Relaxed structures: P6/mmm HfB2(10-11) on C2/m CuAl(11-2)

4 cells of HfB2(10-11) on 1 of CuAl(11-2), with [1-210] along [1-10]; the film is strained by +0.6% and −3.2% in the plane and +0.4% along its normal. The learned potential PET-MAD placed the film on the substrate, for up to three pairs of terminations. DFT then relaxed up to 6 Å on each side of the interface, with the rest of the substrate held and the rest of the film rigid, and the same atoms of each slab alone.

The interface (25 Al, 48 B, 25 Cu and 24 Hf atoms), relaxed in r2SCAN+rVV10:
122
Lattice="6.3022 0 0 0.0101 8.5358 0 0 0 38.4" pbc="T T F"
Cu 6.159 2.553 7.059
Cu 1.83 1.187 7.444
Al 1.92 3.657 7.599
Al 1.249 7.318 7.746
Al 3.72 8.312 7.804
Cu 3.179 5.827 7.888
Cu 3.994 2.217 8.153
Al 5.208 4.437 8.162
Al 6.101 0.803 8.711
Cu 5.325 6.84 8.739
Cu 1.034 5.375 9.224
Cu 3.105 4.062 9.805
Al 2.356 1.536 9.894
Al 3.083 6.561 10.221
Cu 4.448 0.136 10.369
Al 4.907 2.659 10.464
Cu 5.301 5.136 10.682
Al 0.378 7.273 10.772
Cu 0.333 1.229 11.245
Al 1.137 3.747 11.173
Cu 2.388 8.36 11.787
Al 3.638 4.455 12.339
Cu 4.421 6.973 12.311
Al 4.406 0.922 12.728
Cu 5.765 3.048 12.851
Al 6.196 5.558 13.014
Cu 0.324 8.068 13.177
Al 1.673 1.658 13.301
Al 2.463 6.622 13.717
Cu 1.653 4.13 13.774
Cu 3.702 2.787 14.273
Cu 5.756 1.339 14.763
Al 4.964 7.327 14.877
Al 5.713 3.825 15.344
Cu 0.748 5.984 15.401
Al 1.224 8.423 15.503
Cu 1.6 2.429 15.776
Al 3.022 4.543 15.912
Al 3.728 1.015 16.041
Cu 2.993 7.011 16.244
Cu 5.003 5.681 16.956
Al 6.201 1.376 17.263
Cu 0.875 4.452 17.301
Cu 2.065 0.425 17.738
Al 0.666 6.939 18.221
Cu 2.806 5.534 18.288
Cu 4.181 1.431 18.408
Al 2.349 2.981 18.533
Al 5.351 3.55 18.515
Al 4.216 7.53 18.554
B 4.189 2.523 20.201
B 2.655 6.753 20.158
B 5.814 6.777 20.202
B 1.059 2.492 20.281
Hf 5.818 0.658 20.441
Hf 1.054 4.907 20.439
Hf 2.63 0.662 20.498
Hf 4.208 4.951 20.561
B 5.787 3.086 20.832
B 1.081 7.342 20.805
B 4.23 7.339 20.845
B 2.628 3.078 20.881
B 2.637 4.175 22.294
B 5.792 4.17 22.288
B 1.08 8.432 22.274
B 4.233 8.447 22.263
Hf 4.226 2.317 22.639
Hf 2.65 6.581 22.63
Hf 5.81 6.585 22.644
Hf 1.069 2.315 22.665
B 2.642 0.463 22.973
B 5.798 0.462 22.963
B 1.068 4.734 22.975
B 4.221 4.73 22.996
B 2.645 1.54 24.431
B 5.793 1.539 24.433
B 1.073 5.81 24.432
B 4.224 5.813 24.433
Hf 2.647 3.958 24.789
Hf 5.797 3.956 24.784
Hf 1.077 8.221 24.782
Hf 4.229 8.223 24.78
B 1.07 2.103 25.14
B 4.221 2.103 25.14
B 2.65 6.37 25.14
B 5.801 6.37 25.14
B 1.071 3.178 26.569
B 4.222 3.178 26.569
B 2.651 7.446 26.569
B 5.802 7.446 26.569
Hf 2.644 1.314 26.916
Hf 5.795 1.314 26.916
Hf 1.074 5.582 26.916
Hf 4.225 5.582 26.916
B 2.646 3.724 27.27
B 5.798 3.724 27.27
B 1.076 7.992 27.27
B 4.227 7.992 27.27
B 1.068 0.536 28.722
B 4.22 0.536 28.722
B 2.649 4.804 28.722
B 5.8 4.804 28.722
Hf 1.071 2.953 29.026
Hf 4.222 2.953 29.026
Hf 2.651 7.221 29.026
Hf 5.803 7.221 29.026
B 2.644 1.102 29.411
B 5.795 1.102 29.411
B 1.074 5.37 29.411
B 4.225 5.37 29.411
B 2.643 2.209 30.928
B 5.794 2.209 30.928
B 1.072 6.476 30.928
B 4.223 6.476 30.928
Hf 1.066 0.342 31.175
Hf 4.217 0.342 31.175
Hf 2.647 4.61 31.175
Hf 5.798 4.61 31.175
B 1.067 2.814 31.438
B 4.218 2.814 31.438
B 2.647 7.082 31.438
B 5.798 7.082 31.438

The strained slab of P6/mmm HfB2(10-11) alone (48 B and 24 Hf atoms), relaxed in r2SCAN+rVV10:
72
Lattice="6.3022 0 0 0.0101 8.5358 0 0 0 25.6" pbc="T T F"
B 1.112 2.383 7.205
B 4.263 2.383 7.205
B 2.692 6.651 7.205
B 5.844 6.651 7.205
Hf 2.686 0.616 7.425
Hf 5.837 0.616 7.425
Hf 1.115 4.884 7.425
Hf 4.266 4.884 7.425
B 2.688 2.997 7.731
B 5.839 2.997 7.731
B 1.118 7.264 7.731
B 4.269 7.264 7.731
B 2.689 4.11 9.206
B 5.841 4.11 9.206
B 1.119 8.378 9.206
B 4.27 8.378 9.206
Hf 1.112 2.259 9.612
Hf 4.263 2.259 9.612
Hf 2.692 6.527 9.612
Hf 5.843 6.527 9.612
B 2.685 0.409 9.912
B 5.836 0.409 9.912
B 1.115 4.676 9.912
B 4.266 4.676 9.912
B 2.686 1.489 11.38
B 5.838 1.489 11.38
B 1.116 5.757 11.38
B 4.267 5.757 11.38
Hf 2.689 3.908 11.73
Hf 5.84 3.908 11.73
Hf 1.119 8.175 11.73
Hf 4.27 8.175 11.73
B 1.112 2.05 12.087
B 4.263 2.05 12.087
B 2.692 6.317 12.087
B 5.843 6.317 12.087
B 1.113 3.124 13.517
B 4.264 3.124 13.517
B 2.693 7.392 13.517
B 5.844 7.392 13.517
Hf 2.686 1.261 13.863
Hf 5.838 1.261 13.863
Hf 1.116 5.529 13.863
Hf 4.267 5.529 13.863
B 2.689 3.671 14.218
B 5.84 3.671 14.218
B 1.118 7.938 14.218
B 4.269 7.938 14.218
B 1.111 0.483 15.67
B 4.262 0.483 15.67
B 2.691 4.75 15.67
B 5.842 4.75 15.67
Hf 1.113 2.9 15.973
Hf 4.264 2.9 15.973
Hf 2.694 7.168 15.973
Hf 5.845 7.168 15.973
B 2.686 1.049 16.358
B 5.837 1.049 16.358
B 1.116 5.317 16.358
B 4.267 5.317 16.358
B 2.685 2.156 17.875
B 5.836 2.156 17.875
B 1.114 6.423 17.875
B 4.266 6.423 17.875
Hf 1.108 0.289 18.122
Hf 4.259 0.289 18.122
Hf 2.689 4.557 18.122
Hf 5.84 4.557 18.122
B 1.109 2.761 18.386
B 4.26 2.761 18.386
B 2.69 7.029 18.386
B 5.841 7.029 18.386

The interface (25 Al, 48 B, 25 Cu and 24 Hf atoms), relaxed in r2SCAN+rVV10:
122
Lattice="6.3022 0 0 0.0101 8.5358 0 0 0 38.4" pbc="T T F"
Cu 1.863 1.138 7.131
Al 1.709 3.488 7.509
Al 1.257 7.365 7.466
Al 3.765 8.29 7.462
Cu 3.208 5.741 7.567
Cu 3.946 2.247 7.841
Al 5.293 4.324 7.917
Al 6.083 1.038 8.262
Cu 5.335 6.806 8.405
Cu 1.04 5.389 8.877
Cu 3.118 4.082 9.512
Al 2.361 1.5 9.601
Al 3.103 6.582 9.87
Cu 4.489 0.141 10.008
Al 4.886 2.647 10.17
Cu 5.31 5.143 10.379
Al 0.384 7.286 10.429
Al 1.127 3.74 10.832
Cu 0.33 1.224 10.917
Cu 2.393 8.35 11.463
Al 3.638 4.455 12.013
Cu 4.432 6.975 11.984
Al 4.406 0.922 12.402
Cu 5.765 3.048 12.525
Al 6.196 5.558 12.688
Cu 0.324 8.068 12.851
Al 1.673 1.658 12.975
Cu 1.668 4.144 13.391
Al 2.45 6.661 13.364
Cu 3.675 2.772 13.97
Cu 5.692 1.349 14.515
Al 4.965 7.369 14.482
Al 5.701 3.851 14.92
Cu 0.82 5.931 15.081
Al 1.119 8.411 15.271
Cu 1.617 2.415 15.398
Al 2.948 4.528 15.735
Cu 3.007 7.005 15.756
Al 3.692 1.01 15.875
Cu 5.071 5.742 16.358
Al 6.022 1.907 16.981
Cu 0.701 4.21 17.021
Cu 2.144 0.052 17.437
Al 0.596 6.728 17.876
Al 2.279 2.529 17.981
Al 3.889 6.995 18.04
Cu 4.165 0.935 18.537
Al 5.053 4.574 18.456
Cu 2.341 4.949 18.658
Cu 0.424 0.671 18.818
B 2.171 1.451 20.095
B 0.612 5.713 20.085
B 3.756 5.715 20.065
B 5.327 1.452 20.195
Hf 0.59 3.275 20.35
Hf 2.176 7.552 20.329
Hf 5.339 7.545 20.443
Hf 3.741 3.262 20.455
B 5.339 5.125 20.704
B 0.598 0.884 20.835
B 3.747 0.876 20.762
B 2.167 5.141 20.774
B 2.169 4.04 22.186
B 5.332 4.039 22.183
B 0.618 8.3 22.203
B 3.748 8.3 22.187
Hf 0.606 5.895 22.546
Hf 3.752 5.891 22.532
Hf 2.174 1.63 22.55
Hf 5.323 1.625 22.569
B 0.599 3.481 22.881
B 3.752 3.483 22.894
B 2.185 7.74 22.885
B 5.329 7.744 22.894
B 0.602 2.403 24.341
B 3.749 2.403 24.343
B 2.182 6.667 24.336
B 5.331 6.667 24.338
Hf 2.177 4.256 24.687
Hf 5.329 4.254 24.688
Hf 0.61 8.522 24.694
Hf 3.756 8.519 24.693
B 2.175 1.841 25.047
B 5.326 1.841 25.047
B 0.604 6.108 25.047
B 3.755 6.108 25.047
B 2.174 0.765 26.476
B 5.325 0.765 26.476
B 0.603 5.033 26.476
B 3.754 5.033 26.476
Hf 0.6 2.629 26.822
Hf 3.751 2.629 26.822
Hf 2.181 6.897 26.822
Hf 5.332 6.897 26.822
B 0.598 0.219 27.177
B 3.749 0.219 27.177
B 2.179 4.487 27.177
B 5.33 4.487 27.177
B 2.176 3.407 28.629
B 5.327 3.407 28.629
B 0.605 7.675 28.629
B 3.756 7.675 28.629
Hf 2.174 0.99 28.932
Hf 5.325 0.99 28.932
Hf 0.603 5.258 28.932
Hf 3.754 5.258 28.932
B 0.6 2.841 29.317
B 3.751 2.841 29.317
B 2.181 7.109 29.317
B 5.332 7.109 29.317
B 0.602 1.734 30.834
B 3.753 1.734 30.834
B 2.182 6.002 30.834
B 5.333 6.002 30.834
Hf 2.178 3.601 31.081
Hf 5.33 3.601 31.081
Hf 0.608 7.869 31.081
Hf 3.759 7.869 31.081
B 2.178 1.129 31.345
B 5.329 1.129 31.345
B 0.607 5.396 31.345
B 3.758 5.396 31.345

The interface (25 Al, 48 B, 25 Cu and 24 Hf atoms), relaxed in r2SCAN+rVV10:
122
Lattice="6.3022 0 0 0.0101 8.5358 0 0 0 38.4" pbc="T T F"
Al 3.729 8.333 7.096
Cu 3.199 5.82 7.21
Al 1.278 7.46 7.297
Al 1.531 3.224 7.504
Cu 3.858 2.219 7.603
Al 5.266 4.297 7.594
Al 6.042 1.057 7.904
Cu 5.325 6.798 8.069
Cu 1.033 5.372 8.561
Al 2.221 1.096 9.035
Cu 3.146 4.152 9.145
Al 3.09 6.616 9.536
Cu 4.483 0.145 9.678
Al 4.819 2.637 9.882
Cu 5.314 5.143 10.066
Al 0.372 7.294 10.102
Al 1.15 3.696 10.489
Cu 0.32 1.233 10.587
Cu 2.389 8.354 11.168
Al 3.626 4.461 11.7
Cu 4.427 6.976 11.657
Al 4.406 0.922 12.074
Cu 5.765 3.048 12.197
Al 6.196 5.558 12.36
Cu 0.324 8.068 12.523
Al 1.673 1.658 12.646
Al 2.45 6.661 13.036
Cu 1.668 4.144 13.063
Cu 3.693 2.751 13.627
Cu 5.731 1.336 14.159
Al 4.937 7.357 14.212
Al 5.703 3.813 14.601
Cu 0.761 5.947 14.686
Al 1.199 8.455 14.942
Cu 1.635 2.407 15.014
Al 2.948 4.521 15.224
Al 3.757 1.033 15.511
Cu 2.997 7.039 15.654
Cu 4.985 5.633 16.14
Cu 0.745 4.18 16.648
Al 6.287 1.788 16.71
Al 0.706 6.617 17.029
Cu 2.151 0.452 17.223
Cu 2.93 5.237 17.543
Cu 4.28 1.385 17.951
Al 4.979 3.854 18.026
Al 4.288 7.387 17.982
Al 2.295 2.912 18.083
Cu 0.114 0.012 18.352
Cu 2.038 7 18.878
B 1.989 3.251 20.219
B 5.141 3.267 20.184
B 3.581 7.543 20.224
B 0.413 7.556 20.194
Hf 1.997 0.876 20.374
Hf 0.434 5.101 20.367
Hf 3.561 5.118 20.396
Hf 5.138 0.861 20.49
B 0.408 2.711 20.806
B 3.571 2.711 20.813
B 5.155 6.953 20.785
B 1.992 6.998 20.899
B 0.416 1.607 22.239
B 3.563 1.613 22.244
B 1.99 5.862 22.239
B 5.149 5.861 22.222
Hf 1.987 3.458 22.606
Hf 5.146 3.464 22.606
Hf 0.417 7.731 22.604
Hf 3.579 7.723 22.61
B 1.989 1.049 22.934
B 5.138 1.045 22.947
B 0.416 5.305 22.921
B 3.571 5.304 22.926
B 0.416 4.228 24.387
B 3.568 4.229 24.388
B 1.997 8.498 24.39
B 5.149 8.499 24.396
Hf 0.416 1.813 24.747
Hf 3.562 1.813 24.747
Hf 1.994 6.082 24.735
Hf 5.145 6.078 24.745
B 1.991 3.669 25.099
B 5.142 3.669 25.099
B 0.421 7.937 25.099
B 3.572 7.937 25.099
B 1.99 2.594 26.529
B 5.141 2.594 26.529
B 0.42 6.862 26.529
B 3.571 6.862 26.529
Hf 1.987 0.19 26.875
Hf 5.138 0.19 26.875
Hf 0.416 4.458 26.875
Hf 3.568 4.458 26.875
B 0.414 2.048 27.23
B 3.566 2.048 27.23
B 1.995 6.316 27.23
B 5.146 6.316 27.23
B 0.412 0.968 28.682
B 3.563 0.968 28.682
B 1.992 5.236 28.682
B 5.144 5.236 28.682
Hf 1.99 2.819 28.985
Hf 5.141 2.819 28.985
Hf 0.419 7.087 28.985
Hf 3.571 7.087 28.985
B 1.987 0.402 29.37
B 5.138 0.402 29.37
B 0.417 4.67 29.37
B 3.568 4.67 29.37
B 0.418 3.563 30.887
B 3.569 3.563 30.887
B 1.999 7.831 30.887
B 5.15 7.831 30.887
Hf 0.414 1.162 31.134
Hf 3.565 1.162 31.134
Hf 1.995 5.43 31.134
Hf 5.146 5.43 31.134
B 1.994 2.957 31.398
B 5.145 2.957 31.398
B 0.424 7.225 31.398
B 3.575 7.225 31.398
